Relaxed structures from a DFT study of Sn on Al's site at the I2 stacking fault on (0001) in AlN (P63mc)

They can include metastable forms and reference structures, such as a clean host or a free molecule. Learned potentials proposed many of the starting structures, and made any amorphous part.

A guest at one site (Al119N120Sn, charge +1), relaxed in r2SCAN:
240
Lattice="9.3213 -5.3817 0 0 10.7633 0 -1.5536 -0.8969 24.9637" pbc="T T T"
Al 3.106 -0.042 0.025
Al 1.516 2.713 0.025
Al 4.697 2.713 0.025
N 4.66 -2.69 1.866
N 7.767 -2.69 1.866
N 0.001 0.001 1.867
N 3.106 -0.007 1.892
N 6.212 0.001 1.867
N 1.546 2.695 1.892
N 4.666 2.695 1.893
N 7.767 2.691 1.866
N -0.001 5.382 1.866
N 3.106 5.38 1.867
N 6.213 5.382 1.866
N 1.553 8.073 1.866
Al 6.213 -3.587 2.473
Al 1.547 -0.902 2.485
Al 4.666 -0.902 2.485
Al 7.767 -0.897 2.473
Al -0.008 1.792 2.485
Al 3.106 1.794 2.487
Al 6.221 1.792 2.485
Al 1.551 4.493 2.485
Al 4.661 4.493 2.485
Al 7.767 4.485 2.473
Al -0.001 7.176 2.473
Al 3.106 7.176 2.473
N 6.213 -3.587 4.362
N 1.55 -0.898 4.369
N 4.662 -0.898 4.369
N 7.767 -0.897 4.362
N -0.003 1.793 4.369
N 3.106 1.794 4.37
N 6.216 1.793 4.369
N 1.553 4.488 4.369
N 4.66 4.488 4.369
N 7.767 4.485 4.362
N -0.001 7.176 4.362
N 3.106 7.176 4.362
Al 4.66 -2.692 4.968
Al 7.765 -2.69 4.968
Al -0.003 -0.001 4.971
Al 3.106 -0.001 4.969
Al 6.215 -0.001 4.97
Al 1.551 2.692 4.969
Al 4.661 2.692 4.969
Al 7.769 2.692 4.968
Al -0.002 5.383 4.968
Al 3.106 5.384 4.97
Al 6.215 5.383 4.968
Al 1.552 8.071 4.968
N 4.66 -2.691 6.857
N 7.766 -2.69 6.857
N -0.001 0 6.859
N 3.106 0 6.858
N 6.214 0 6.859
N 1.552 2.691 6.858
N 4.66 2.691 6.858
N 7.768 2.692 6.857
N -0.002 5.382 6.857
N 3.106 5.382 6.859
N 6.214 5.382 6.857
N 1.553 8.072 6.857
Al 6.213 -3.587 7.456
Al 1.553 -0.897 7.456
Al 4.66 -0.897 7.455
Al 7.767 -0.897 7.456
Al -0.001 1.794 7.456
Al 3.106 1.794 7.455
Al 6.214 1.794 7.455
Al 1.552 4.485 7.455
Al 4.66 4.485 7.455
Al 7.767 4.485 7.457
Al -0.001 7.176 7.456
Al 3.106 7.176 7.456
N 6.213 -3.587 9.348
N 1.553 -0.897 9.348
N 4.66 -0.897 9.348
N 7.767 -0.897 9.348
N -0.001 1.794 9.348
N 3.106 1.794 9.348
N 6.214 1.794 9.347
N 1.553 4.484 9.348
N 4.661 4.485 9.347
N 7.767 4.485 9.348
N 0 7.175 9.348
N 3.106 7.176 9.348
Al 4.66 -2.69 9.941
Al 7.767 -2.691 9.942
Al 0 0 9.942
Al 3.106 0 9.942
Al 6.213 0.001 9.941
Al 1.553 2.691 9.942
Al 4.66 2.691 9.941
Al 7.768 2.691 9.941
Al -0.001 5.381 9.941
Al 3.107 5.381 9.941
Al 6.214 5.382 9.941
Al 1.553 8.073 9.942
N 4.659 -2.69 11.849
N 7.767 -2.691 11.849
N 6.213 0.001 11.849
N 4.66 2.691 11.849
N 7.768 2.691 11.849
N -0.001 5.381 11.849
N 3.107 5.381 11.849
N 6.215 5.383 11.849
N 1.553 8.073 11.849
N 0 0 11.851
N 3.106 0 11.851
N 1.553 2.69 11.851
Al 6.213 -1.793 12.449
Al 7.767 0.897 12.449
Al 6.214 3.588 12.449
Al 1.553 6.278 12.449
Al 4.66 6.279 12.449
Al 7.768 -4.484 12.452
Al 3.106 -1.794 12.452
Al 1.553 0.897 12.454
Al 4.66 0.898 12.451
Al -0.001 3.587 12.452
Al 3.107 3.587 12.451
Al 0 8.97 12.452
N 7.768 -4.484 14.364
N 3.105 -1.794 14.364
N 6.213 -1.794 14.358
N 1.553 0.897 14.368
N 4.66 0.898 14.363
N 7.768 0.897 14.358
N -0.001 3.586 14.364
N 3.107 3.586 14.363
N 6.214 3.588 14.358
N 1.553 6.278 14.358
N 4.66 6.279 14.358
N 0.001 8.97 14.364
Al 6.212 -3.586 14.955
Al 1.553 -0.897 14.963
Al 4.661 -0.897 14.955
Al 7.766 -0.896 14.955
Al 0 1.794 14.963
Al 3.107 1.794 14.963
Al 6.215 1.795 14.955
Al 1.553 4.486 14.955
Al 4.662 4.485 14.955
Al 7.766 4.484 14.955
Al 0 7.174 14.955
Al 3.106 7.174 14.955
N 6.212 -3.586 16.854
N 1.553 -0.897 16.87
N 4.663 -0.898 16.853
N 7.765 -0.896 16.854
N 0 1.794 16.87
N 3.107 1.794 16.87
N 6.216 1.796 16.854
N 1.553 4.487 16.853
N 4.663 4.486 16.854
N 7.765 4.483 16.853
N 0 7.172 16.854
N 3.106 7.173 16.854
Al 7.758 -4.488 17.432
Al 3.115 -1.8 17.432
Al 6.215 -1.794 17.44
Al 1.553 0.897 17.446
Al 4.67 0.893 17.432
Al 7.768 0.897 17.438
Al -0.002 3.598 17.432
Al 3.108 3.598 17.432
Al 6.213 3.587 17.44
Al 1.553 6.279 17.44
Al 4.66 6.279 17.438
Al -0.008 8.963 17.432
N 7.754 -4.489 19.333
N 3.117 -1.803 19.333
N 6.214 -1.794 19.344
N 4.674 0.893 19.333
N 7.767 0.897 19.338
N -0.003 3.602 19.333
N 3.11 3.602 19.333
N 6.214 3.588 19.344
N 1.553 6.278 19.344
N 4.66 6.279 19.338
N -0.011 8.96 19.333
N 1.553 0.897 19.378
Al 6.205 -3.586 19.927
Al 1.553 -0.933 19.873
Al 4.662 -0.898 19.927
Al 7.761 -0.89 19.927
Al -0.032 1.812 19.873
Al 3.139 1.812 19.873
Al 6.223 1.796 19.927
Al 1.553 4.487 19.927
Al 4.667 4.492 19.927
Al 7.766 4.484 19.927
Al -0.003 7.167 19.927
Al 3.109 7.167 19.927
N 6.193 -3.578 21.831
N 1.553 -1.03 21.785
N 4.65 -0.891 21.836
N 7.749 -0.884 21.831
N 6.234 1.803 21.831
N -0.116 1.861 21.785
N 3.222 1.861 21.785
N 1.553 4.473 21.836
N 4.678 4.498 21.831
N 7.777 4.491 21.836
N -0.003 7.154 21.831
N 3.109 7.153 21.831
Al 7.709 -4.487 22.439
Al 3.138 -1.843 22.439
Al 6.208 -1.79 22.434
Sn 1.553 0.897 22.422
Al 4.719 0.895 22.439
Al 7.767 0.897 22.435
Al -0.028 3.64 22.439
Al 3.134 3.64 22.439
Al 6.219 3.591 22.434
Al 1.553 6.273 22.434
Al 4.66 6.279 22.435
Al -0.031 8.92 22.439
N 7.769 -4.481 24.331
N 3.102 -1.793 24.331
N 6.21 -1.792 24.33
N 4.658 0.901 24.331
N 7.767 0.897 24.331
N -0.003 3.584 24.331
N 3.108 3.584 24.331
N 6.217 3.59 24.33
N 1.553 6.275 24.33
N 4.66 6.279 24.331
N 0.003 8.97 24.331
N 1.553 0.897 24.465
Al 6.207 -3.584 24.94
Al 4.66 -0.897 24.942
Al 7.761 -0.893 24.94
Al 6.22 1.798 24.94
Al 1.553 4.485 24.942
Al 4.666 4.489 24.94
Al 7.767 4.485 24.942
Al -0.001 7.168 24.94
Al 3.107 7.168 24.94

A guest at one site (Al119N120Sn, charge +1), relaxed in r2SCAN:
240
Lattice="9.3213 -5.3817 0 0 10.7633 0 -1.5536 -0.8969 24.9637" pbc="T T T"
N 4.664 -2.693 1.857
N 7.772 -2.691 1.858
N 3.105 -0.003 1.858
N 6.214 0 1.858
N 1.55 2.691 1.858
N 4.657 2.689 1.857
N 7.766 2.695 1.858
N 0 5.386 1.857
N 3.107 5.382 1.858
N 6.217 5.378 1.858
N 1.555 8.076 1.858
N 0 0 1.993
Al 6.214 -3.588 2.469
Al 1.591 -0.918 2.516
Al 4.667 -0.9 2.468
Al 7.768 -0.889 2.468
Al 0 1.837 2.516
Al 3.107 1.794 2.469
Al 6.208 1.79 2.468
Al 1.554 4.492 2.468
Al 4.654 4.481 2.468
Al 7.731 4.464 2.516
Al 0 7.176 2.469
Al 3.114 7.172 2.468
N 6.216 -3.588 4.358
N 1.56 -0.9 4.384
N 4.661 -0.897 4.357
N 7.768 -0.897 4.357
N 0 1.801 4.384
N 3.106 1.793 4.358
N 6.214 1.794 4.357
N 1.554 4.485 4.357
N 4.661 4.485 4.357
N 7.762 4.481 4.384
N 0 7.178 4.358
N 3.107 7.176 4.357
Al 4.66 -2.69 4.965
Al 7.762 -2.686 4.976
Al 0 0 4.978
Al 3.115 0.003 4.976
Al 6.214 0 4.964
Al 1.56 2.696 4.976
Al 4.661 2.691 4.965
Al 7.767 2.683 4.976
Al 0 5.382 4.965
Al 3.107 5.382 4.964
Al 6.207 5.385 4.976
Al 1.555 8.065 4.976
N 4.66 -2.69 6.854
N 7.766 -2.689 6.861
N 0 0 6.862
N 3.11 0.001 6.861
N 6.214 0 6.853
N 1.556 2.692 6.861
N 4.661 2.691 6.854
N 7.768 2.688 6.861
N 0 5.381 6.854
N 3.107 5.382 6.853
N 6.212 5.383 6.861
N 1.554 8.07 6.861
Al 6.212 -3.587 7.462
Al 1.555 -0.897 7.461
Al 4.663 -0.897 7.46
Al 7.768 -0.895 7.46
Al 0 1.796 7.461
Al 3.109 1.795 7.462
Al 6.213 1.793 7.46
Al 1.554 4.487 7.46
Al 4.659 4.484 7.46
Al 7.767 4.484 7.461
Al 0 7.174 7.462
Al 3.109 7.175 7.459
N 4.662 -0.897 9.349
N 7.768 -0.896 9.349
N 6.214 1.794 9.349
N 1.554 4.486 9.349
N 4.66 4.484 9.349
N 3.108 7.175 9.349
N 6.214 -3.587 9.351
N 1.554 -0.897 9.35
N 0 1.795 9.35
N 3.108 1.794 9.351
N 7.767 4.485 9.35
N 0 7.175 9.351
Al 4.661 -2.691 9.949
Al 7.768 -2.69 9.948
Al 0 0 9.948
Al 3.108 0 9.948
Al 6.214 0 9.948
Al 1.554 2.692 9.948
Al 4.661 2.691 9.949
Al 7.767 2.691 9.948
Al 0 5.382 9.949
Al 3.107 5.382 9.948
Al 6.214 5.382 9.948
Al 1.554 8.072 9.948
N 4.66 -2.691 11.853
N 7.768 -2.691 11.852
N 0 0 11.853
N 3.108 0 11.852
N 6.215 0 11.853
N 1.554 2.691 11.852
N 4.661 2.691 11.853
N 7.768 2.691 11.853
N 0 5.381 11.853
N 3.107 5.382 11.853
N 6.214 5.382 11.853
N 1.553 8.073 11.852
Al 7.768 -4.485 12.459
Al 3.107 -1.793 12.458
Al 6.214 -1.794 12.458
Al 1.554 0.897 12.458
Al 4.661 0.897 12.458
Al 7.768 0.897 12.459
Al 0 3.587 12.458
Al 3.108 3.588 12.458
Al 6.215 3.588 12.459
Al 1.553 6.279 12.458
Al 4.661 6.279 12.459
Al 0 8.97 12.459
N 7.768 -4.485 14.367
N 3.107 -1.793 14.365
N 6.214 -1.795 14.365
N 1.553 0.897 14.366
N 4.662 0.897 14.365
N 7.768 0.898 14.366
N 0 3.587 14.365
N 3.108 3.588 14.365
N 6.215 3.588 14.367
N 1.553 6.279 14.365
N 4.661 6.278 14.366
N -0.001 8.97 14.367
Al 6.215 -3.588 14.967
Al 1.553 -0.897 14.967
Al 4.661 -0.897 14.964
Al 7.768 -0.897 14.964
Al 0 1.794 14.967
Al 3.107 1.794 14.964
Al 6.214 1.795 14.967
Al 1.554 4.485 14.964
Al 4.661 4.484 14.967
Al 7.768 4.485 14.969
Al 0 7.176 14.967
Al 3.107 7.176 14.964
N 6.216 -3.588 16.865
N 1.553 -0.898 16.865
N 4.661 -0.897 16.86
N 7.768 -0.897 16.86
N -0.001 1.794 16.865
N 3.107 1.794 16.86
N 6.214 1.795 16.866
N 1.554 4.485 16.86
N 4.662 4.484 16.866
N 7.768 4.485 16.87
N 0 7.177 16.865
N 3.107 7.175 16.86
Al 3.109 -1.795 17.445
Al 6.215 -1.792 17.445
Al 1.555 0.898 17.445
Al 4.659 0.896 17.445
Al 7.768 0.896 17.445
Al 0 3.59 17.445
Al 3.106 3.587 17.445
Al 1.555 6.278 17.445
Al 4.66 6.279 17.445
Al 7.768 -4.485 17.452
Al 6.214 3.588 17.452
Al 0 8.97 17.452
N 3.11 -1.796 19.344
N 6.215 -1.791 19.344
N 1.556 0.898 19.344
N 4.658 0.896 19.344
N 7.768 0.894 19.344
N 0 3.591 19.344
N 3.105 3.586 19.344
N 1.557 6.278 19.344
N 4.658 6.28 19.344
N 7.768 -4.485 19.36
N 6.215 3.588 19.36
N 0 8.97 19.36
Al 6.206 -3.582 19.923
Al 1.563 -0.893 19.923
Al 4.661 -0.897 19.928
Al 7.768 -0.898 19.931
Al 0.008 1.8 19.923
Al 3.108 1.794 19.931
Al 6.213 1.784 19.923
Al 1.554 4.485 19.928
Al 4.652 4.489 19.923
Al 7.768 4.485 19.936
Al 0.001 7.166 19.923
Al 3.107 7.176 19.931
N 6.204 -3.578 21.824
N 1.567 -0.892 21.824
N 4.661 -0.897 21.829
N 7.768 -0.897 21.835
N 0.011 1.803 21.824
N 3.107 1.794 21.835
N 6.211 1.78 21.824
N 1.554 4.485 21.829
N 4.647 4.489 21.824
N 0.003 7.162 21.824
N 3.107 7.176 21.835
N 7.768 4.485 21.869
Al 7.768 -4.448 22.364
Al 3.116 -1.796 22.418
Al 6.212 -1.785 22.418
Al 1.556 0.898 22.418
Al 4.654 0.89 22.418
Al 7.768 0.895 22.418
Al 0.003 3.597 22.418
Al 3.098 3.586 22.418
Al 6.183 3.57 22.364
Al 1.56 6.272 22.418
Al 4.659 6.28 22.418
Al 0.032 8.951 22.364
N 7.768 -4.351 24.276
N 3.128 -1.803 24.322
N 6.212 -1.771 24.322
N 1.544 0.891 24.327
N 4.642 0.884 24.322
N 7.768 0.909 24.327
N 6.099 3.521 24.276
N 0.002 3.61 24.322
N 3.087 3.579 24.322
N 1.572 6.266 24.322
N 4.671 6.273 24.327
N 0.116 8.903 24.276
Al 6.183 -3.538 24.93
Al 1.612 -0.895 24.93
Al 4.661 -0.897 24.926
Al 7.768 -0.89 24.925
Al 6.187 1.742 24.93
Al 0.031 1.844 24.93
Al 3.102 1.791 24.925
Al 1.554 4.485 24.926
Al 4.602 4.487 24.93
Sn 7.768 4.485 24.912
Al 0.028 7.124 24.93
Al 3.113 7.173 24.925
